Relaxed surfaces of TaNi2Na3O6 (C2/m)

Miller indices refer to the conventional cell with roughly a = 5.3 Å, b = 9.2 Å, c = 5.6 Å, beta = 108.4°. A slab's termination, or an adsorbate's site, needn't be the most stable one. Unless it was free, the lattice is the bulk crystal's, which may come from another functional.

A (131) slab (15 Na, 10 Ni, 30 O and 5 Ta atoms, net moment 20 μB), relaxed in r2SCAN+rVV10+U:
60
Lattice="7.0665 0 0 3.1366 8.2174 0 0 0 24.0781" pbc="T T F"
Na 8.196 3.861 7.419
Na 6.735 6.634 7.403
Na 2.277 1.072 7.474
O 7.034 1.817 7.521
O 5.834 4.329 7.524
O 4.47 7.183 7.488
O 4.629 0.627 7.678
O 3.391 3.204 7.679
Ni 3.983 5.303 7.722
Ni 9.756 7.98 7.719
O 9.011 5.985 7.834
Ta 5.25 2.512 7.874
Ni 4.543 0.458 9.835
Na 7.512 1.866 9.826
O 5.248 2.507 9.754
Ni 3.203 3.25 9.845
O 3.803 5.24 9.775
Ta 8.982 5.97 9.792
Na 4.879 7.333 9.752
O 9.613 7.888 9.776
O 8.362 4.071 9.905
Na 6.094 4.679 9.92
O 7.124 6.69 9.909
O 2.622 1.254 10.024
O 9 5.971 11.832
O 4.472 0.534 11.954
Ta 2.603 1.246 12.039
Na 5.543 2.605 12.03
O 3.225 3.144 11.956
Ni 8.355 3.996 12.035
Na 4.171 5.354 12.039
Ni 7.054 6.713 12.043
Na 9.866 8.104 12.048
O 7.801 1.957 12.124
O 5.117 7.564 12.122
O 6.409 4.738 12.246
O 2.584 1.238 14.054
Ni 7.73 2.033 14.243
O 8.285 4.019 14.169
Na 9.315 6.029 14.158
O 7.047 6.637 14.173
Ni 5.139 7.459 14.233
Na 4.76 0.626 14.253
O 5.796 2.821 14.302
Na 3.463 3.375 14.326
Ta 6.427 4.739 14.286
O 4.54 5.469 14.303
O 10.161 8.201 14.325
O 6.398 4.723 16.244
Ta 10.159 8.197 16.204
O 7.644 1.864 16.4
Ni 5.653 2.728 16.359
Ni 4.359 5.406 16.356
O 4.952 7.504 16.399
O 5.239 0.674 16.557
Na 2.929 1.419 16.604
O 3.872 3.526 16.59
O 2.509 6.38 16.554
Na 1.607 4.075 16.675
Na 7.213 6.848 16.659

A (10-1) slab (15 Na, 10 Ni, 30 O and 5 Ta atoms, net moment 20 μB), relaxed in r2SCAN+rVV10+U:
60
Lattice="6.3876 0 0 0 9.1078 0 0 0 24.0573" pbc="T T F"
Na 3.223 3.03 7.395
Na 3.223 6.078 7.395
Na 3.137 0 7.533
O 5.018 1.394 7.528
O 5.019 4.554 7.493
O 5.018 7.714 7.528
O 1.315 1.432 7.68
Ni 6.283 3.074 7.717
Ni 6.283 6.034 7.717
O 1.315 7.676 7.68
O 1.434 4.554 7.833
Ta 6.325 0 7.882
O 6.333 0 9.756
Ni 1.48 1.549 9.834
Na 4.577 1.651 9.83
O 0.078 3.086 9.773
Ta 1.471 4.554 9.791
Na 4.646 4.554 9.809
O 0.078 6.022 9.773
Na 4.577 7.457 9.83
Ni 1.48 7.559 9.834
O 2.84 3.108 9.9
O 2.84 6 9.9
O 2.889 0 10.016
O 1.456 4.554 11.83
O 1.52 1.448 11.94
O 1.52 7.659 11.94
Ta 2.899 0 12.029
Na 6.093 0 12.029
Na 6.093 2.979 12.029
Ni 2.899 3.061 12.029
Ni 2.899 6.047 12.029
Na 6.093 6.129 12.029
O 4.278 1.448 12.118
O 4.278 7.659 12.118
O 4.342 4.554 12.228
O 2.909 0 14.041
Ni 4.318 1.549 14.224
Na 1.222 1.651 14.228
O 2.958 3.108 14.158
Na 1.153 4.554 14.248
O 2.958 6 14.158
Na 1.222 7.457 14.228
Ni 4.318 7.559 14.224
O 5.853 0 14.301
O 5.72 3.086 14.284
Ta 4.327 4.554 14.267
O 5.72 6.022 14.284
Ta 5.86 0 16.175
O 4.364 4.554 16.224
Ni 5.903 3.074 16.34
Ni 5.903 6.034 16.34
O 4.483 1.432 16.377
O 4.483 7.676 16.377
Na 2.661 0 16.524
O 0.781 1.394 16.529
O 0.781 7.714 16.529
O 0.779 4.554 16.564
Na 2.575 3.03 16.663
Na 2.575 6.078 16.663

A (11-1) slab (9 Na, 6 Ni, 18 O and 3 Ta atoms, net moment 12 μB), relaxed in r2SCAN+rVV10+U:
36
Lattice="5.2586 0 0 1.7608 6.1401 0 0 0 26.4157" pbc="T T F"
O 4.202 0.232 7.524
Na 3.303 2.299 7.818
Ni 4.341 5.531 8.144
O 2.701 4.488 8.519
O 1.617 1.033 8.676
Ta 5.238 0.005 9.119
Na 0.95 3.057 9.369
O 5.359 5.131 9.817
O 4.406 1.68 9.926
Ni 2.613 0.762 10.597
Na 3.578 3.813 10.556
O 2.574 5.925 11.016
O 1.803 2.521 11.405
Ni 5.255 1.495 11.864
Na 6.091 4.621 11.928
O 3.454 0.578 12.494
O 4.303 3.22 12.666
Ta 2.63 2.262 13.208
Na 3.51 5.332 13.208
O 0.957 1.304 13.749
O 1.806 3.946 13.922
Na 6.188 6.043 14.488
Ni 5.264 3.028 14.552
O 3.456 2.003 15.01
O 4.446 4.739 15.4
Ni 2.647 3.761 15.819
Na 1.682 0.711 15.86
O 0.854 2.843 16.489
O 1.662 5.533 16.599
Na 4.31 1.467 17.047
Ta 5.28 4.518 17.296
O 3.643 3.49 17.739
O 2.559 0.035 17.897
Ni 2.679 5.133 18.272
Na 1.957 2.225 18.598
O 6.316 4.291 18.891

A (010) slab (9 Na, 6 Ni, 18 O and 3 Ta atoms, net moment 12 μB), relaxed in r2SCAN+rVV10+U:
36
Lattice="5.2592 0 0 -1.7381 5.3294 0 0 0 27.2036" pbc="T T F"
Na -0.869 2.665 7.35
O 0.966 1.051 7.636
O 2.555 4.278 7.636
Ni 2.63 0 7.786
Ta 0 0 8.967
O 3.627 1.19 9.019
Na 1.761 2.665 9.024
O -0.106 4.139 9.019
O 0.847 1.076 10.49
O 2.674 4.254 10.49
Ni 2.63 0 10.597
Na -0.869 2.665 10.653
Na 1.761 2.665 11.994
Ni 0 0 12.072
O 3.461 1.112 12.153
O 0.06 4.217 12.153
Ta 2.63 0 13.602
O 0.966 1.109 13.602
Na -0.869 2.665 13.602
O 2.555 4.221 13.602
Ni 0 0 15.131
O 3.461 1.112 15.051
O 0.06 4.217 15.051
Na 1.761 2.665 15.209
Ni 2.63 0 16.607
Na -0.869 2.665 16.551
O 0.847 1.076 16.713
O 2.674 4.254 16.713
Ta 0 0 18.237
O 3.627 1.19 18.185
Na 1.761 2.665 18.179
O -0.106 4.139 18.185
Ni 2.63 0 19.417
O 0.966 1.051 19.567
O 2.555 4.278 19.567
Na -0.869 2.665 19.853

A (001) slab (12 Na, 8 Ni, 24 O and 4 Ta atoms, net moment 16 μB), relaxed in r2SCAN+rVV10+U:
48
Lattice="5.2592 0 0 0 9.1078 0 0 0 25.5589" pbc="T T F"
Na 3.311 0 7.739
Na 0.041 2.925 7.718
Na 0.041 6.183 7.718
O 1.655 0 9.025
O 4.411 1.436 9.003
O 1.779 3.092 9.012
O 4.357 4.554 8.968
O 1.779 6.015 9.012
O 4.411 7.672 9.003
Ta 2.641 4.554 9.975
Ta 0.027 0 10.102
Ni 2.63 1.533 10.121
Ni 2.63 7.574 10.121
Ni 0.012 3.048 10.247
Ni 0.012 6.059 10.247
O 3.592 0 11.207
O 0.833 1.444 11.244
O 3.469 3.122 11.197
O 1 4.554 11.226
O 3.469 5.986 11.197
O 0.833 7.664 11.244
Na 1.783 0 12.79
Na 4.363 1.57 12.789
Na 1.788 2.984 12.77
Na 4.368 4.554 12.769
Na 1.788 6.124 12.77
Na 4.363 7.538 12.789
O 5.151 0 14.333
O 0.058 3.11 14.315
O 0.058 5.998 14.315
O 2.682 1.432 14.362
O 2.559 4.554 14.352
O 2.682 7.675 14.362
Ni 0.879 1.505 15.312
Ni 0.879 7.602 15.312
Ni 3.521 3.02 15.438
Ni 3.521 6.087 15.438
Ta 0.865 4.554 15.457
Ta 3.51 0 15.584
O 4.371 1.462 16.547
O 4.496 4.554 16.534
O 4.371 7.646 16.547
O 1.794 0 16.591
O 1.74 3.118 16.556
O 1.74 5.99 16.556
Na 0.85 1.629 17.841
Na 2.84 4.554 17.82
Na 0.85 7.479 17.841

A (131) slab (24 Na, 16 Ni, 48 O and 8 Ta atoms, net moment 32 μB), relaxed in r2SCAN+rVV10+U with the first 32 atoms held:
96
Lattice="7.0665 0 0 3.1366 8.2174 0 0 0 30.6724" pbc="T T F"
O 7.797 1.956 12.129
O 5.11 7.563 12.125
Na 9.876 8.113 12.097
O 6.395 4.73 12.232
O 2.611 1.247 14.044
O 8.276 4.021 14.147
Na 4.835 0.623 14.237
Ni 7.71 1.993 14.24
Ta 6.403 4.732 14.237
Na 9.333 6.081 14.179
O 7.032 6.632 14.152
Ni 5.096 7.47 14.234
O 5.774 2.832 14.323
Na 3.473 3.382 14.295
O 4.53 5.442 14.327
O 10.195 8.216 14.43
O 6.411 4.733 16.242
O 7.696 1.9 16.35
O 5.009 7.507 16.345
Ta 0 0 16.435
Na 2.93 1.35 16.377
Ni 5.759 2.738 16.432
Na 1.568 4.109 16.435
Ni 4.444 5.479 16.438
O 5.194 0.711 16.525
O 2.507 6.317 16.521
Na 7.273 6.868 16.493
O 3.792 3.485 16.628
O 0.008 0.001 18.44
O 5.673 2.775 18.543
O 4.429 5.386 18.548
Na 6.73 4.836 18.575
Na 8.197 3.863 7.423
Na 6.735 6.637 7.404
Na 2.278 1.075 7.479
O 7.035 1.819 7.523
O 5.834 4.332 7.523
O 4.469 7.186 7.491
O 4.63 0.629 7.679
O 3.391 3.207 7.679
Ni 3.981 5.305 7.723
Ni 9.757 7.983 7.723
O 9.01 5.99 7.839
Ta 5.251 2.514 7.873
Ni 4.544 0.462 9.836
Na 7.512 1.865 9.829
O 5.249 2.511 9.753
Ni 3.204 3.251 9.845
O 3.802 5.244 9.778
Ta 8.982 5.977 9.797
Na 4.877 7.338 9.754
O 9.615 7.891 9.787
O 8.363 4.075 9.91
Na 6.092 4.683 9.911
O 7.123 6.693 9.911
O 2.624 1.256 10.025
O 8.996 5.974 11.838
O 4.473 0.534 11.949
Ta 2.602 1.241 12.042
Na 5.539 2.594 12.022
O 3.226 3.144 11.951
Ni 8.362 3.993 12.033
Na 4.156 5.362 12.038
Ni 7.053 6.721 12.041
Ni 5.108 0.739 18.639
Ta 3.801 3.49 18.63
Ni 2.486 6.227 18.631
Na 5.384 7.587 18.634
O 3.177 1.587 18.721
Na 0.864 2.137 18.651
O 1.93 4.198 18.724
O 7.61 6.975 18.834
O 3.779 3.476 20.648
Na 0.311 0.048 20.761
O 5.107 0.656 20.763
Ni 3.199 1.48 20.827
Na 5.958 2.866 20.843
Ni 1.859 4.27 20.836
O 2.417 6.256 20.761
O 1.154 2.221 20.92
O 6.991 5.057 20.886
Na 4.662 5.611 20.918
Ta 7.624 6.972 20.875
O 5.737 7.705 20.895
Ta 1.152 2.217 22.799
O 7.596 6.959 22.833
Ni 6.849 4.966 22.949
Ni 5.559 7.644 22.949
O 3.012 1.525 22.993
O 1.773 4.102 22.994
O 0.569 0.4 23.149
O 6.434 2.912 23.149
Na 5.272 0.868 23.249
Na 4.125 3.656 23.193
O 5.07 5.763 23.182
Na 2.804 6.311 23.269

A (10-1) slab (24 Na, 16 Ni, 48 O and 8 Ta atoms, net moment 32 μB), relaxed in r2SCAN+rVV10+U with the first 30 atoms held:
96
Lattice="6.3876 0 0 0 9.1078 0 0 0 30.6393" pbc="T T F"
O 4.284 1.447 12.118
O 4.284 7.661 12.118
O 4.359 4.554 12.219
O 2.889 0 14.032
O 2.963 3.107 14.134
O 2.963 6.001 14.134
Ni 4.349 1.514 14.223
Na 1.155 1.598 14.223
Na 1.155 4.554 14.223
Ta 4.349 4.554 14.223
Na 1.155 7.51 14.223
Ni 4.349 7.594 14.223
O 5.734 3.107 14.312
O 5.734 6.001 14.312
O 5.809 0 14.413
O 4.338 4.554 16.226
O 4.413 1.447 16.328
O 4.413 7.661 16.328
Na 2.604 0 16.417
Ta 5.798 0 16.417
Na 2.604 2.956 16.417
Ni 5.798 3.04 16.417
Ni 5.798 6.068 16.417
Na 2.604 6.152 16.417
O 0.796 1.447 16.506
O 0.796 7.661 16.506
O 0.87 4.554 16.607
O 5.788 0 18.42
O 5.862 3.107 18.522
O 5.862 6.001 18.522
Na 3.223 3.028 7.394
Na 3.223 6.08 7.394
Na 3.134 0 7.54
O 5.016 1.394 7.533
O 5.021 4.554 7.491
O 5.016 7.714 7.533
O 1.311 1.432 7.683
Ni 6.284 3.073 7.718
Ni 6.284 6.035 7.718
O 1.311 7.676 7.683
O 1.436 4.554 7.833
Ta 6.322 0 7.889
O 6.329 0 9.765
Ni 1.478 1.546 9.835
Na 4.578 1.647 9.834
O 0.079 3.088 9.774
Ta 1.473 4.554 9.789
Na 4.647 4.554 9.801
O 0.079 6.02 9.774
Na 4.578 7.46 9.834
Ni 1.478 7.562 9.835
O 2.841 3.107 9.901
O 2.841 6.001 9.901
O 2.886 0 10.015
O 1.46 4.554 11.83
O 1.52 1.448 11.937
O 1.52 7.66 11.937
Ta 2.904 0 12.032
Na 6.104 2.969 12.027
Ni 2.896 3.051 12.026
Ni 2.896 6.057 12.026
Na 6.104 6.139 12.027
Na 6.09 0 12.076
Ni 0.864 1.503 18.613
Na 4.043 1.585 18.613
Ta 0.856 4.554 18.607
Na 4.056 4.554 18.563
Na 4.043 7.523 18.613
Ni 0.864 7.605 18.613
O 2.239 3.106 18.702
O 2.239 6.002 18.702
O 2.3 0 18.809
O 0.873 4.554 20.624
O 0.919 1.447 20.739
O 0.919 7.661 20.739
Na 5.5 0 20.838
Na 5.569 2.906 20.806
Ni 2.282 3.008 20.804
Ni 2.282 6.1 20.804
Na 5.569 6.201 20.806
Ta 2.287 0 20.851
O 3.681 1.466 20.865
O 3.818 4.554 20.875
O 3.681 7.642 20.865
O 2.323 0 22.806
Ta 3.825 4.554 22.75
Ni 3.863 1.481 22.921
Ni 3.863 7.627 22.921
O 2.448 3.122 22.956
O 2.448 5.986 22.956
O 5.126 0 23.148
O 5.131 3.16 23.107
Na 0.626 4.554 23.099
O 5.131 5.948 23.107
Na 0.537 1.526 23.245
Na 0.537 7.582 23.245
